Relaxed structures: amorphous SiO2/HfO2 with an oxide layer of 75% V and 25% Ra

Each slab has the added oxide between SiO2 below and HfO2 above. Learned potentials melted, quenched and relaxed it. DFT then relaxed only its middle, for up to 12 steps.

A slab (Hf24O113Ra2Si24V6), relaxed in r2SCAN:
169
Lattice="10.5 0 0 0 10.5 0 0 0 30" pbc="T T F"
O 2.688 8.373 5.207
O 5.634 8.903 5.247
O 8.114 7.74 5.304
O 8.917 5.226 5.539
O 0.233 7.231 5.528
O 9.83 2.774 5.752
O 2.514 5.866 5.877
Si 4.132 8.754 5.909
O 1.936 1.716 6.027
O 7.098 3.295 5.955
Si 9.237 6.753 5.967
Si 1.753 7.309 6.054
Si 7.04 8.724 6.051
O 4.581 2.198 6.217
O 4.945 4.82 6.197
Si 8.638 3.799 6.252
O 7.721 10.191 6.27
O 3.812 10.216 6.517
O 10.269 0.332 6.623
Si 0.407 1.832 6.579
Si 5.612 3.394 6.621
Si 3.354 1.25 6.728
Si 3.883 5.871 6.772
O 4.424 7.41 6.797
Si 8.854 0.055 7.383
O 9.16 6.843 7.59
O 6.888 8.104 7.573
O 1.863 7.658 7.674
O 8.757 3.938 7.879
O 0.353 2.418 8.117
O 8.46 1.379 8.233
O 5.71 3.415 8.225
O 3.043 1.366 8.297
O 3.432 5.638 8.327
Si 8.254 7.881 8.444
O 9.001 9.326 8.427
Si 9.342 2.672 8.71
Si 2.546 6.866 8.952
Si 3.722 1.088 9.763
Si 5.566 3.517 9.82
O 7.852 7.058 9.762
O 1.54 5.929 9.857
O 2.802 8.167 9.941
O 4.943 10.444 9.934
O 4.253 2.588 10.224
O 5.828 5.117 10.215
O 9.336 3.001 10.273
O 6.761 2.646 10.448
O 2.503 0.344 10.567
Si 6.627 6.495 10.681
O 5.62 7.78 10.721
Si 2.547 9.301 11.131
Si 5.284 9.332 11.134
Si 8.121 2.622 11.275
Si 1.227 5.973 11.428
O 10.432 6.913 11.651
O 9.05 9.173 11.671
O 8.447 1.172 11.824
O 1.207 9.113 12.035
O 3.917 9.245 12.015
O 6.52 9.895 12.005
O 7.359 6.171 12.098
O 0.919 4.556 12.185
O 2.509 6.569 12.258
Si 10.283 8.365 12.333
Si 8.046 10.239 12.374
O 7.982 3.607 12.51
O 4.226 4.489 12.659
Si 7.847 5.056 13.174
V 3.49 5.655 13.426
O 9.405 5.293 13.725
O 0.08 2.794 13.922
V 0.375 4.355 13.88
O 9.848 8.184 13.905
O 8.346 10.252 13.98
O 4.674 6.593 14.198
O 6.883 5.041 14.425
O 2.184 4.822 14.521
O 6.796 8.372 14.589
V 8.429 8.68 14.939
O 2.446 7.296 15.326
Hf 6.217 6.586 15.555
O 3.661 9.962 15.648
O 8.333 6.961 15.715
O 0.835 9.553 15.894
O 0.135 4.598 16.011
V 2.385 8.883 16.046
Ra 10.033 1.557 16.279
Hf 1.872 5.702 16.38
O 8.765 9.396 16.549
O 4.565 5.303 16.685
O 5.276 2.66 16.844
O 0.386 6.884 16.943
Hf 4.208 0.879 16.966
O 7.198 4.882 16.974
O 2.269 1.56 17.128
Hf 9.169 5.751 17.097
O 6.02 0.023 17.205
O 6.062 7.549 17.329
V 5.66 4.204 17.407
O 2.313 8.535 17.692
Hf 0.079 8.722 17.792
Hf 7.037 9.114 18.035
O 2.269 5.496 18.415
O 8.845 7.578 18.423
O 0.294 0.116 18.489
O 3.73 0.286 18.823
O 8.259 2.771 18.91
O 9.557 5.167 18.915
O 5.579 4.276 19.139
O 8.22 0.077 19.172
Hf 1.953 1.344 19.168
O 3.164 3.102 19.178
O 0.762 3.143 19.28
Ra 4.534 6.882 19.62
Si 7.654 1.505 19.71
V 1.95 4.482 19.743
O 5.995 9.116 19.729
O 0.371 8.375 19.831
O 6.093 1.614 20.177
Hf 9.54 3.607 20.355
Hf 9.569 6.84 20.389
Hf 9.934 10.169 20.511
Hf 4.617 3.107 20.566
Hf 4.609 10.21 20.593
O 0.719 5.204 20.72
O 0.857 0.955 20.797
O 3.304 4.782 20.939
O 3.497 1.504 21.043
O 8.658 1.629 21.028
O 3.405 8.775 20.999
O 8.469 5.136 21.078
O 8.646 8.502 21.066
O 4.565 3.309 22.669
O 9.817 3.301 22.671
O 4.572 6.801 22.669
O 9.82 6.804 22.668
O 4.57 10.299 22.671
O 9.819 10.301 22.67
O 2.04 3.302 22.866
O 7.291 3.303 22.865
O 2.046 6.804 22.86
O 7.295 6.804 22.868
O 2.044 10.303 22.866
O 7.294 10.302 22.862
Hf 3.156 1.553 23.155
Hf 8.408 1.553 23.155
Hf 3.159 5.053 23.153
Hf 8.407 5.053 23.154
Hf 3.163 8.554 23.154
Hf 8.412 8.553 23.156
Hf 0.577 6.802 24.25
Hf 0.571 3.301 24.255
Hf 5.82 3.303 24.252
Hf 5.825 6.802 24.254
Hf 0.575 10.3 24.254
Hf 5.827 10.301 24.253
O 4.531 1.558 24.623
O 9.78 1.553 24.628
O 4.528 5.056 24.629
O 9.78 5.056 24.625
O 4.536 8.552 24.629
O 9.786 8.554 24.628
O 1.72 1.551 24.682
O 6.97 1.551 24.678
O 1.721 5.053 24.676
O 6.97 5.051 24.679
O 1.727 8.551 24.677
O 6.977 8.554 24.68

A slab (Hf24O113Ra2Si24V6), relaxed in r2SCAN:
169
Lattice="10.5 0 0 0 10.5 0 0 0 30" pbc="T T F"
O 8.064 9.692 5.136
O 6.904 7.275 5.377
O 8.141 2.042 5.577
O 1.685 6.778 5.647
O 1.143 9.414 5.641
O 9.667 7.594 5.652
O 4.306 6.373 5.774
Si 8.178 8.204 5.841
O 1.596 1.596 5.955
O 2.412 4.269 6.015
Si 8.206 0.493 6.131
Si 0.683 7.931 6.175
O 10.346 3.455 6.33
Si 2.838 5.842 6.301
Si 5.647 7.048 6.429
Si 0.858 0.258 6.523
O 9.749 0.4 6.645
Si 1.409 3.101 6.588
Si 8.802 3.103 6.654
O 8.108 4.556 6.829
O 6.993 0.261 7.226
O 5.395 8.51 7.159
O 7.948 8.412 7.462
O 6.148 6.028 7.578
O 0.767 7.976 7.805
O 2.857 6.079 7.895
Si 6.639 9.309 7.894
O 1.36 10.481 8.046
O 8.52 2.298 8.05
Si 7.375 5.182 8.146
O 1.627 2.932 8.175
Si 0.899 9.18 8.896
O 6.852 3.969 9.08
O 8.306 6.136 9.131
Si 3.303 5.475 9.336
Si 7.691 2.627 9.422
O 6.381 9.477 9.464
O 9.962 9.636 9.475
Si 1.945 2.966 9.75
O 3.289 3.89 9.664
O 4.79 5.978 9.675
O 6.694 1.478 9.949
O 1.9 8.782 10.114
O 2.261 6.194 10.342
O 1.972 1.455 10.352
Si 6.665 0.029 10.675
O 8.678 2.985 10.658
Si 8.224 6.719 10.671
O 0.94 3.75 10.78
O 6.709 7.245 10.941
Si 9.543 9.528 11.027
Si 5.232 6.635 11.075
Si 2.484 7.61 11.074
O 9.252 7.905 11.154
O 4.091 7.775 11.341
O 8.135 10.269 11.332
O 8.478 5.47 11.647
Si 1.583 0.84 11.825
O 0.265 10.319 11.831
O 5.529 10.402 11.811
Si 8.502 3.903 11.988
O 4.555 2.775 12.163
O 5.203 5.412 12.16
O 2.917 0.124 12.361
Si 0.846 3.626 12.41
O 1.709 7.465 12.488
O 1.326 2.122 12.794
O 7.155 3.47 12.793
O 9.804 3.687 12.913
V 5.416 3.853 12.933
Si 4.388 10.365 12.966
O 1.682 4.821 13.12
Si 2.001 6.334 13.626
O 6.167 7.393 13.707
O 4.13 8.967 13.755
O 4.914 0.78 14.242
O 3.518 6.452 14.153
O 4.909 3.848 14.623
V 4.897 7.593 14.61
O 0.986 6.695 14.881
V 4.696 0.029 15.867
O 5.362 8.911 15.949
O 5.431 6.293 15.963
V 5.518 4.583 16.14
O 1.578 2.518 16.247
O 7.071 4.103 16.286
O 3.043 10.49 16.266
V 1.489 6.755 16.555
O 2.789 7.821 16.7
Ra 8.345 1.886 16.958
O 2.052 5.19 16.97
O 5.501 0.826 17.072
V 1.365 3.536 17.437
O 0.398 7.644 17.511
O 10.206 3.868 17.583
O 4.705 4.208 17.602
Hf 1.902 9.557 17.676
O 0.401 0.32 17.797
Ra 5.138 7.468 18.393
O 3.488 9.765 18.953
O 1.521 2.87 19.112
O 6.58 2.165 19.346
O 6.405 9.499 19.344
O 3.981 2.17 19.435
O 6.39 5.446 19.398
O 9.101 5.751 19.426
O 9.109 9.131 19.4
O 9.359 2.153 19.497
O 1.13 5.751 19.521
Hf 5.286 3.791 19.602
O 1.149 9.088 19.572
Hf 5.131 0.514 19.698
Hf 10.24 0.286 19.758
Hf 10.251 4.085 19.801
Hf 10.248 7.414 19.8
O 3.512 7.453 20.644
O 3.636 4.252 20.756
Hf 2.562 2.303 20.887
Hf 7.605 9.146 20.935
Hf 7.805 2.172 21.017
Hf 2.415 5.83 21.03
Hf 7.611 5.762 20.952
Hf 2.612 9.215 20.963
O 3.681 0.431 21.223
O 8.813 0.38 21.237
O 1.14 0.662 21.203
O 8.816 3.978 21.216
O 8.853 7.455 21.238
O 6.299 0.539 21.421
O 6.298 3.84 21.425
O 1.099 3.914 21.421
O 6.373 7.473 21.415
O 1.045 7.482 21.468
O 2.222 2.231 23.071
O 7.478 2.228 23.08
O 2.227 5.727 23.071
O 7.478 5.721 23.076
O 2.222 9.224 23.071
O 7.472 9.23 23.078
O 4.948 2.227 23.265
O 10.198 2.231 23.276
O 4.95 5.727 23.273
O 10.199 5.731 23.268
O 4.946 9.23 23.273
O 10.192 9.227 23.263
Hf 0.808 0.477 23.551
Hf 6.063 0.479 23.562
Hf 0.813 3.981 23.557
Hf 6.065 3.976 23.559
Hf 0.812 7.481 23.553
Hf 6.06 7.478 23.559
Hf 3.475 2.227 24.655
Hf 8.726 2.228 24.666
Hf 3.474 5.726 24.659
Hf 8.728 5.728 24.661
Hf 3.472 9.227 24.658
Hf 8.726 9.227 24.66
O 2.175 0.477 25.024
O 7.428 0.481 25.039
O 2.177 3.982 25.034
O 7.429 3.977 25.037
O 2.179 7.479 25.028
O 7.431 7.477 25.03
O 4.617 0.482 25.084
O 9.87 0.473 25.079
O 4.619 3.973 25.078
O 9.872 3.982 25.084
O 4.62 7.477 25.084
O 9.873 7.48 25.081

A slab (Hf24O113Ra2Si24V6), relaxed in r2SCAN:
169
Lattice="10.5 0 0 0 10.5 0 0 0 30" pbc="T T F"
O 3.106 8.949 5.145
O 0.48 10.253 5.174
O 5.95 8.423 5.296
O 4.925 0.256 5.626
O 8.492 9.428 5.733
Si 4.584 9.181 5.823
O 8.967 1.576 5.874
Si 1.683 9.349 5.868
O 7.892 6.78 5.971
Si 9.61 0.079 6.053
Si 7.364 8.308 6.14
O 0.907 7.991 6.261
O 6.48 2.259 6.389
O 8.209 4.13 6.565
O 10.202 5.732 6.684
Si 5.309 1.259 6.83
Si 8.014 2.541 6.796
Si 8.597 5.654 6.915
O 3.987 2.076 7.198
O 2.145 10.183 7.18
Si 0.682 6.831 7.34
O 4.511 8.769 7.417
O 10.131 0.107 7.61
O 2.105 6.207 7.712
O 7.072 8.589 7.724
O 5.833 0.377 8.092
Si 1.116 0.447 8.173
O 1.533 2.036 8.158
O 8.243 2.182 8.368
Si 3.064 2.583 8.396
Si 5.747 9.278 8.362
O 3.358 4.165 8.464
O 8.265 6.064 8.465
O 0.012 7.313 8.744
Si 2.675 5.5 9.031
O 1.257 10.078 9.496
Si 9.229 6.72 9.58
O 8.466 0.041 9.723
Si 8.587 1.664 9.845
O 1.422 4.785 9.838
O 3.478 2 9.858
O 5.654 8.997 9.938
O 3.317 6.506 10.136
O 8.614 7.96 10.396
O 10.065 1.913 10.457
O 9.585 5.559 10.653
O 7.513 2.294 10.909
Si 8.694 9.479 10.902
Si 1.263 9.807 11.05
Si 0.547 5.082 11.165
Si 3.51 1.402 11.341
O 4.795 0.458 11.404
O 2.268 8.629 11.402
Si 5.799 9.679 11.418
Si 2.639 7.059 11.544
O 2.009 0.676 11.622
O 10.209 9.741 11.592
O 7.385 9.773 11.829
O 1.237 6.36 11.876
O 0.557 3.885 12.229
Hf 0.265 1.967 12.346
O 3.428 2.518 12.496
Si 7.549 2.487 12.531
O 5.168 8.761 12.54
O 3.601 6.795 12.789
O 7.32 4.022 12.98
O 6.171 6.322 12.979
O 8.991 2.072 13.09
O 6.426 1.567 13.221
Si 5.01 7.388 13.318
O 4.813 4.246 13.796
Si 6.271 4.926 13.802
O 0.754 0.832 13.964
Si 3.735 3.081 14
O 2.408 3.521 14.8
O 5.068 7.672 14.897
V 6.07 1.317 14.969
O 4.307 1.929 15.024
O 6.732 5.202 15.313
O 6.257 10.276 15.424
V 0.518 0.289 15.601
O 7.085 2.233 15.836
O 2.594 7.534 15.882
O 0.101 9.077 15.859
Ra 9.44 3.867 16.061
O 9.744 1.125 16.175
V 4.117 7.607 16.372
O 1.914 0.823 16.455
Hf 2.638 2.717 16.65
O 0.398 6.276 16.729
V 6.484 5.705 17.075
O 4.649 6.08 17.147
O 7.363 7.04 17.126
V 0.576 7.849 17.128
O 4.499 8.931 17.404
O 4.151 3.463 17.571
O 7.392 4.357 17.646
O 1.208 3.543 17.657
Ra 7.777 9.755 17.734
O 1.872 8.544 18.059
O 9.976 8.117 18.456
O 5.705 0.576 19.018
O 9.331 2.928 19.12
O 9.817 0.183 19.203
Hf 4.263 4.54 19.226
O 6.077 5.756 19.18
Hf 4.226 9.785 19.239
O 2.422 0.335 19.278
O 2.361 5.811 19.323
O 9.543 5.39 19.354
Hf 0.721 4.162 19.549
Hf 0.817 9.454 19.589
Hf 7.747 4.165 19.69
O 2.86 3.316 20.017
O 5.697 3.332 19.971
O 5.371 8.58 20.21
O 7.93 7.917 20.436
O 2.969 8.203 20.386
Hf 9.438 1.488 20.685
Hf 6.14 1.474 20.79
V 2.412 6.703 20.838
Hf 9.494 6.816 20.754
Hf 6.217 6.986 20.8
Hf 2.367 1.585 20.86
O 0.618 2.703 20.916
O 0.666 7.908 20.894
O 7.811 2.718 21.057
O 7.727 0.27 21.228
O 4.23 0.565 21.209
O 4.12 5.822 21.162
O 0.783 0.213 21.3
O 0.851 5.466 21.276
O 7.773 5.485 21.29
O 2.491 1.459 22.903
O 5.992 1.459 22.907
O 9.492 1.46 22.906
O 2.493 6.711 22.912
O 5.992 6.707 22.909
O 9.495 6.711 22.909
O 2.495 4.184 23.102
O 5.994 4.181 23.103
O 9.495 4.184 23.106
O 2.495 9.432 23.105
O 5.995 9.431 23.101
O 9.493 9.432 23.103
Hf 0.743 0.047 23.387
Hf 4.246 0.045 23.387
Hf 7.745 0.047 23.39
Hf 0.745 5.299 23.394
Hf 4.245 5.298 23.392
Hf 7.745 5.296 23.391
Hf 2.494 2.709 24.489
Hf 5.994 2.708 24.492
Hf 9.494 2.709 24.492
Hf 2.493 7.961 24.497
Hf 5.994 7.96 24.493
Hf 9.493 7.96 24.494
O 0.744 1.414 24.859
O 4.244 1.413 24.857
O 7.745 1.413 24.864
O 0.747 3.854 24.916
O 4.244 3.855 24.917
O 7.743 3.854 24.918
O 0.743 6.665 24.868
O 4.246 6.664 24.865
O 7.744 6.664 24.863
O 0.743 9.108 24.916
O 4.245 9.106 24.917
O 7.742 9.105 24.917

A slab (Hf24O113Ra2Si24V6), relaxed in r2SCAN:
169
Lattice="10.5 0 0 0 10.5 0 0 0 30" pbc="T T F"
O 5.563 3.87 5.253
O 8.309 4.967 5.268
O 2.836 3.386 5.488
O 0.028 6.51 5.527
O 0.514 9.245 5.643
O 0.252 3.848 5.751
O 1.137 1.319 5.945
Si 7.028 4.199 5.955
Si 9.777 5.136 5.989
O 6.629 0.207 6.148
Si 4.324 3.213 6.13
O 9.182 0.542 6.167
O 7.637 2.713 6.164
Si 1.472 2.885 6.224
O 4.456 1.588 6.258
O 4.326 9.26 6.307
Si 0.607 7.782 6.357
Si 0.201 0.11 6.478
Si 5.103 0.162 6.7
Si 7.81 1.194 6.663
O 2.194 7.564 6.675
Si 3.623 8.075 7.246
O 6.644 5.121 7.25
O 4.559 6.758 7.46
O 4.365 4.037 7.552
O 9.522 5.233 7.577
O 10.154 7.907 7.681
O 1.792 2.909 7.816
Si 5.218 5.362 8.019
O 0.399 10.289 8.1
O 5.194 0.178 8.307
O 7.838 1.337 8.265
O 3.38 8.829 8.672
O 2.969 1.033 8.897
Si 10.381 8.952 8.913
Si 9.215 4.722 9.055
O 9.465 3.14 9.151
Si 3.931 10.288 9.197
Si 2.199 2.386 9.288
Si 8.234 2.114 9.578
O 5.344 5.644 9.615
O 8.941 9.273 9.566
O 7.025 3.089 10.019
O 2.847 3.737 9.964
O 0.757 8.165 9.996
O 8.862 5.545 10.288
O 1.321 1.795 10.549
O 8.545 1.06 10.739
O 4.454 10.361 10.691
O 1.372 5.816 10.94
Si 8.557 9.953 10.982
Si 2.43 4.631 11.282
Si 5.194 5.833 11.255
Si 0.75 7.268 11.373
O 7.194 9.341 11.549
Si 6.821 3.252 11.654
O 3.679 5.528 11.736
O 5.588 7.317 11.834
O 5.964 4.578 11.906
Si 4.834 0.723 12.015
O 6.033 1.831 11.992
O 9.727 9.704 12.027
Si 1.911 1.878 12.089
O 8.303 3.587 12.24
O 9.91 6.853 12.158
O 1.847 3.516 12.341
O 3.491 1.559 12.381
O 1.49 8.391 12.356
V 9.052 5.288 12.644
Si 6.152 8.665 12.61
O 1.196 0.636 12.86
Si 0.558 9.639 12.898
O 5.151 9.951 12.979
O 7.825 5.915 13.37
O 10.162 4.788 13.953
O 6.763 8.365 14.076
O 0.095 9.226 14.395
O 5.912 2.874 14.632
O 1.162 2.469 14.827
O 8.938 2.587 14.886
V 10.435 3.494 15.19
O 7.209 0.519 15.369
V 7.223 2.321 15.408
O 1.739 6.763 15.458
V 1.229 8.446 15.58
V 6.569 9.335 15.612
O 2.393 9.578 15.64
Ra 3.615 1.523 16.031
O 5.047 9.585 16.05
Ra 9.662 0.392 16.623
O 3.224 4.714 16.778
O 0.08 3.656 16.861
O 7.454 8.733 16.897
O 7.181 2.829 16.978
V 2.589 6.206 16.967
O 0.363 8.531 17.006
O 3.757 7.386 17.199
O 1.601 6.482 18.425
O 2.566 1.538 18.552
O 5.531 1.834 18.83
O 9.09 1.864 18.751
O 5.78 7.124 18.872
O 9.098 7.148 18.883
O 2.177 9.263 18.944
O 5.673 9.631 18.889
O 9.207 9.664 18.905
O 5.561 4.318 18.975
O 9 4.374 18.96
Hf 4.092 8.354 19.033
Hf 0.193 3.22 19.097
O 2.084 4.031 19.121
Hf 7.289 3.085 19.16
Hf 0.324 8.268 19.189
Hf 7.412 8.319 19.177
Hf 3.888 3.008 19.369
Hf 2.197 0.381 20.281
O 3.719 6.839 20.309
Hf 5.639 0.484 20.399
Hf 9.165 0.53 20.394
O 0.492 1.622 20.356
Hf 2.062 5.612 20.408
Hf 5.625 5.747 20.387
Hf 9.068 5.778 20.427
O 7.381 1.649 20.598
O 0.431 6.88 20.657
O 7.374 6.909 20.717
O 3.853 1.631 20.796
O 0.264 4.349 20.837
O 0.384 9.621 20.82
O 3.935 9.596 20.797
O 7.409 9.622 20.813
O 3.866 4.394 20.911
O 7.326 4.372 20.851
O 2.112 0.265 22.512
O 5.617 0.262 22.511
O 9.116 0.266 22.512
O 2.122 5.515 22.526
O 5.62 5.514 22.526
O 9.123 5.519 22.532
O 2.116 2.988 22.717
O 5.62 2.987 22.714
O 9.119 2.991 22.72
O 2.121 8.235 22.709
O 5.619 8.233 22.71
O 9.12 8.238 22.718
Hf 0.369 4.106 23.013
Hf 3.869 4.103 23.006
Hf 7.369 4.105 23.011
Hf 0.371 9.353 22.994
Hf 3.87 9.351 22.992
Hf 7.368 9.351 22.996
Hf 2.116 1.513 24.1
Hf 5.617 1.513 24.099
Hf 9.116 1.513 24.101
Hf 2.122 6.769 24.107
Hf 5.62 6.767 24.108
Hf 9.122 6.77 24.114
O 0.364 0.218 24.469
O 3.867 0.22 24.463
O 7.366 0.218 24.468
O 0.367 2.66 24.535
O 3.867 2.661 24.529
O 7.366 2.66 24.533
O 0.377 5.472 24.489
O 3.872 5.472 24.48
O 7.37 5.472 24.486
O 0.374 7.916 24.528
O 3.871 7.917 24.528
O 7.368 7.915 24.529

A slab (Hf24O113Ra2Si24V6), relaxed in r2SCAN:
169
Lattice="10.5 0 0 0 10.5 0 0 0 30" pbc="T T F"
O 8.124 0.929 5.227
O 9.106 3.44 5.428
O 7.974 6.078 5.371
O 7.489 8.835 5.444
O 5.513 0.102 5.541
O 0.269 1.223 5.499
Si 9.298 1.867 5.865
Si 7.098 10.354 5.889
O 2.879 0.58 6.04
O 4.642 2.486 6.132
Si 8.251 4.642 6.15
Si 7.268 7.373 6.125
O 5.643 7.14 6.165
O 6.774 4.021 6.35
O 1.047 9.253 6.304
Si 1.318 0.357 6.42
Si 4.408 0.924 6.424
O 4.247 4.987 6.387
O 2.831 7.26 6.484
Si 5.257 3.793 6.819
Si 4.265 6.544 6.807
Si 1.547 7.996 7.21
O 7.22 0.104 7.501
O 9.171 1.807 7.486
O 9.016 5.047 7.539
O 0.276 7.023 7.493
O 8.074 7.434 7.558
O 4.71 0.629 8.014
O 1.049 0.831 7.957
Si 9.333 6.546 8.113
O 5.75 8.758 8.317
O 5.366 3.629 8.431
O 4.401 6.579 8.429
Si 10.263 1.562 8.638
O 2.059 8.61 8.618
Si 6.03 10.327 8.555
O 2.837 3.448 8.991
O 0.196 3.059 9.08
Si 5.036 7.729 9.36
Si 4.339 3.46 9.667
O 9.434 6.536 9.713
Si 1.542 3.234 9.934
O 10.034 0.673 9.985
O 6.379 0.277 10.085
Si 2.344 8.508 10.174
O 3.951 8.458 10.327
O 6.102 7.084 10.351
O 4.74 2.185 10.576
O 4.289 4.708 10.72
O 1.667 7.148 10.664
O 1.719 1.897 10.844
O 1.402 4.499 10.868
O 1.711 9.77 10.925
Si 0.798 0.58 11.032
Si 5.803 1.207 11.34
Si 9.198 6.647 11.3
Si 1.416 5.897 11.629
O 7.813 5.927 11.744
O 9.061 8.219 11.73
Si 6.418 6.759 11.888
O 10.41 6.027 12.181
O 6.814 2.022 12.308
Si 4.045 5.023 12.287
O 5.004 0.153 12.365
O 0.205 0.611 12.534
O 2.674 5.831 12.64
O 5.291 5.952 12.701
O 6.66 8.15 12.726
O 3.941 3.643 13.123
Si 8.211 8.408 13.117
O 0.678 8.778 13.786
O 8.608 9.816 13.794
V 10.375 10.118 13.923
V 4.617 0.294 14.083
O 3.219 1.334 14.121
O 8.619 7.179 14.096
O 9.292 2.344 14.181
O 7.328 4.656 14.215
Hf 7.311 2.67 14.277
Si 3.107 2.94 14.317
O 1.5 3.195 14.374
O 5.85 1.21 14.801
O 4.185 9.496 15.032
V 0.189 2.265 15.146
V 7.993 5.96 15.168
O 0.555 0.56 15.287
O 3.831 3.396 15.682
O 6.834 6.587 16.121
O 9.285 5.361 16.178
O 7.563 2.9 16.25
O 1.78 5.199 16.522
O 9.576 7.947 16.496
O 10.344 2.738 16.667
O 8.175 10.343 16.662
V 3.32 4.649 16.866
O 4.438 5.88 16.948
O 1.799 7.822 16.913
Hf 3.414 8.956 17.105
Hf 0.352 6.565 17.28
V 8.818 9.108 17.525
Hf 8.722 3.854 17.648
O 5.223 8.451 17.561
O 3.407 0.294 17.806
Ra 6.053 1.217 17.819
Hf 5.982 6.746 18.212
O 7.316 5.191 18.3
O 3.337 3.892 18.372
O 7.631 8.147 18.448
O 10.395 4.728 18.621
O 10.045 9.628 18.584
O 3.096 8.649 19.149
O 7.927 3.043 19.246
O 0.082 7.102 19.214
O 7.361 0.021 19.664
O 4.413 6.07 19.669
Hf 3.083 0.253 19.82
O 1.199 0.396 19.814
O 4.023 1.998 20.079
O 6.861 6.729 20.236
Hf 0.636 8.825 20.198
Hf 3.866 3.934 20.311
Hf 7.394 4.825 20.401
Hf 7.347 8.796 20.438
Hf 0.5 5.415 20.51
Ra 9.409 1.431 20.639
Hf 3.703 7.612 20.8
O 1.794 6.944 20.931
O 2.012 4.158 21.033
O 5.724 4.04 21.11
O 9.25 4.506 21.142
O 5.393 8.898 21.076
O 9.309 9.041 21.123
O 2.392 9.328 21.259
O 0.398 0.242 22.791
O 3.898 0.249 22.788
O 7.398 0.25 22.79
O 0.402 5.492 22.795
O 3.899 5.501 22.793
O 7.398 5.502 22.795
O 0.4 2.967 22.986
O 3.899 2.975 22.989
O 7.402 2.976 22.983
O 0.399 8.216 22.976
O 3.9 8.223 22.99
O 7.398 8.223 22.988
Hf 2.149 4.088 23.278
Hf 5.65 4.092 23.274
Hf 9.153 4.09 23.277
Hf 2.148 9.337 23.27
Hf 5.648 9.34 23.275
Hf 9.15 9.339 23.271
Hf 0.398 1.499 24.376
Hf 3.898 1.502 24.374
Hf 7.399 1.506 24.372
Hf 0.399 6.754 24.375
Hf 3.898 6.752 24.379
Hf 7.398 6.755 24.38
O 2.147 0.207 24.742
O 5.646 0.212 24.745
O 9.148 0.209 24.743
O 2.152 5.459 24.749
O 5.647 5.461 24.747
O 9.149 5.461 24.748
O 2.147 2.649 24.806
O 5.651 2.652 24.798
O 9.149 2.651 24.803
O 2.144 7.901 24.801
O 5.649 7.903 24.807
O 9.153 7.903 24.799
